Relaxed crystal structures

CuZnAlS3 (C2221), relaxed in r2SCAN:
{"group": "C222_1", "cell": {"a": 5.334, "b": 15.867, "c": 5.318}, "sites": [["Zn", "4b", 0, 0.2518, 0.25], ["Cu", "4b", 0, 0.9176, 0.25], ["Al", "4b", 0, 0.5815, 0.25], ["S", "4a", 0.2547, 0, 0], ["S", "8c", 0.2512, 0.1635, 0.4929]]}

CuZnGaS3 (C2221), relaxed in r2SCAN:
{"group": "C222_1", "cell": {"a": 5.36, "b": 15.884, "c": 5.328}, "sites": [["Zn", "4b", 0, 0.2516, 0.25], ["Cu", "4b", 0, 0.9173, 0.25], ["Ga", "4b", 0, 0.5817, 0.25], ["S", "4a", 0.2483, 0, 0], ["S", "8c", 0.2491, 0.1642, 0.4961]]}

CuZnBS3 (C2221), relaxed in r2SCAN:
{"group": "C222_1", "cell": {"a": 5.248, "b": 14.567, "c": 4.951}, "sites": [["Zn", "4b", 0, 0.2553, 0.25], ["Cu", "4b", 0, 0.9213, 0.25], ["B", "4b", 0, 0.5748, 0.25], ["S", "4a", 0.2961, 0, 0], ["S", "8c", 0.2728, 0.1527, 0.4589]]}

CuZnBS3 (Cc), relaxed in r2SCAN:
{"group": "Cc", "cell": {"a": 6.082, "b": 10.87, "c": 5.986, "beta": 106.67}, "sites": [["B", "4a", 0, 0.0747, 0], ["Cu", "4a", 0.0092, 0.4108, 0.0138], ["Zn", "4a", 0.0212, 0.7518, 0.018], ["S", "4a", 0.1209, 0.0647, 0.3579], ["S", "4a", 0.1765, 0.421, 0.4084], ["S", "4a", 0.1261, 0.776, 0.4162]]}

CuZnBS3 (C222), relaxed in r2SCAN:
{"group": "C222", "cell": {"a": 4.906, "b": 14.702, "c": 5.266}, "sites": [["Zn", "2a", 0, 0, 0], ["Zn", "2c", 0.5, 0, 0.5], ["B", "4h", 0, 0.1743, 0.5], ["Cu", "4g", 0, 0.3254, 0], ["S", "4k", 0.25, 0.25, 0.2978], ["S", "8l", 0.2199, 0.9013, 0.2708]]}

CuZnGaS3 (C222), relaxed in r2SCAN:
{"group": "C222", "cell": {"a": 5.319, "b": 15.886, "c": 5.365}, "sites": [["Zn", "2a", 0, 0, 0], ["Zn", "2c", 0.5, 0, 0.5], ["Ga", "4h", 0, 0.1673, 0.5], ["Cu", "4g", 0, 0.3313, 0], ["S", "4k", 0.25, 0.25, 0.2501], ["S", "8l", 0.2506, 0.914, 0.2474]]}

CuZnBS3 (Cc), relaxed in r2SCAN:
{"group": "Cc", "cell": {"a": 10.602, "b": 6.189, "c": 5.795, "beta": 90.02}, "sites": [["B", "4a", 0, 0.1515, 0.5], ["Cu", "4a", 0.155, 0.3381, 0.0214], ["Zn", "4a", 0.8356, 0.336, 0.0193], ["S", "4a", 0.0008, 0.1335, 0.8554], ["S", "4a", 0.1441, 0.3094, 0.4094], ["S", "4a", 0.8479, 0.3005, 0.4165]]}
